Relaxed crystal structures

Ti2TcCo (Fm-3m), relaxed in r2SCAN:
{"group": "Fm-3m", "cell": {"a": 6.06}, "sites": [["Ti", "8c", 0.25, 0.25, 0.25], ["Tc", "4a", 0, 0, 0], ["Co", "4b", 0.5, 0.5, 0.5]]}

Co2HfSn (Fm-3m), relaxed in r2SCAN:
{"group": "Fm-3m", "cell": {"a": 6.221}, "sites": [["Co", "8c", 0.25, 0.25, 0.25], ["Hf", "4a", 0, 0, 0], ["Sn", "4b", 0.5, 0.5, 0.5]]}

Hf2CoCu (Fm-3m), relaxed in r2SCAN:
{"group": "Fm-3m", "cell": {"a": 6.395}, "sites": [["Hf", "8c", 0.25, 0.25, 0.25], ["Cu", "4a", 0, 0, 0], ["Co", "4b", 0.5, 0.5, 0.5]]}

Sc2TcCo (Fm-3m), relaxed in r2SCAN:
{"group": "Fm-3m", "cell": {"a": 6.398}, "sites": [["Sc", "8c", 0.25, 0.25, 0.25], ["Tc", "4a", 0, 0, 0], ["Co", "4b", 0.5, 0.5, 0.5]]}

Zr2CoNi (Fm-3m), relaxed in r2SCAN:
{"group": "Fm-3m", "cell": {"a": 6.408}, "sites": [["Zr", "8c", 0.25, 0.25, 0.25], ["Ni", "4a", 0, 0, 0], ["Co", "4b", 0.5, 0.5, 0.5]]}

Zr2FeCo (Fm-3m), relaxed in r2SCAN:
{"group": "Fm-3m", "cell": {"a": 6.399}, "sites": [["Zr", "8c", 0.25, 0.25, 0.25], ["Fe", "4a", 0, 0, 0], ["Co", "4b", 0.5, 0.5, 0.5]]}

ScHfCo2 (Fm-3m), relaxed in r2SCAN:
{"group": "Fm-3m", "cell": {"a": 6.296}, "sites": [["Co", "8c", 0.25, 0.25, 0.25], ["Hf", "4a", 0, 0, 0], ["Sc", "4b", 0.5, 0.5, 0.5]]}

LuHfCo2 (Fm-3m), relaxed in r2SCAN:
{"group": "Fm-3m", "cell": {"a": 6.423}, "sites": [["Co", "8c", 0.25, 0.25, 0.25], ["Hf", "4a", 0, 0, 0], ["Lu", "4b", 0.5, 0.5, 0.5]]}

UZrCo2 (Fm-3m), relaxed in r2SCAN:
{"group": "Fm-3m", "cell": {"a": 6.55}, "sites": [["Co", "8c", 0.25, 0.25, 0.25], ["Zr", "4a", 0, 0, 0], ["U", "4b", 0.5, 0.5, 0.5]]}

UCo (Pm-3m), relaxed in r2SCAN:
{"group": "Pm-3m", "cell": {"a": 3.304}, "sites": [["U", "1a", 0, 0, 0], ["Co", "1b", 0.5, 0.5, 0.5]]}

Co2TaSn (Fm-3m), relaxed in r2SCAN:
{"group": "Fm-3m", "cell": {"a": 6.149}, "sites": [["Co", "8c", 0.25, 0.25, 0.25], ["Ta", "4a", 0, 0, 0], ["Sn", "4b", 0.5, 0.5, 0.5]]}

Co2TaIn (Fm-3m), relaxed in r2SCAN:
{"group": "Fm-3m", "cell": {"a": 6.123}, "sites": [["Co", "8c", 0.25, 0.25, 0.25], ["Ta", "4a", 0, 0, 0], ["In", "4b", 0.5, 0.5, 0.5]]}

Co2TaSn (Fm-3m), relaxed in PBEsol:
{"group": "Fm-3m", "cell": {"a": 6.08}, "sites": [["Co", "8c", 0.25, 0.25, 0.25], ["Ta", "4a", 0, 0, 0], ["Sn", "4b", 0.5, 0.5, 0.5]]}
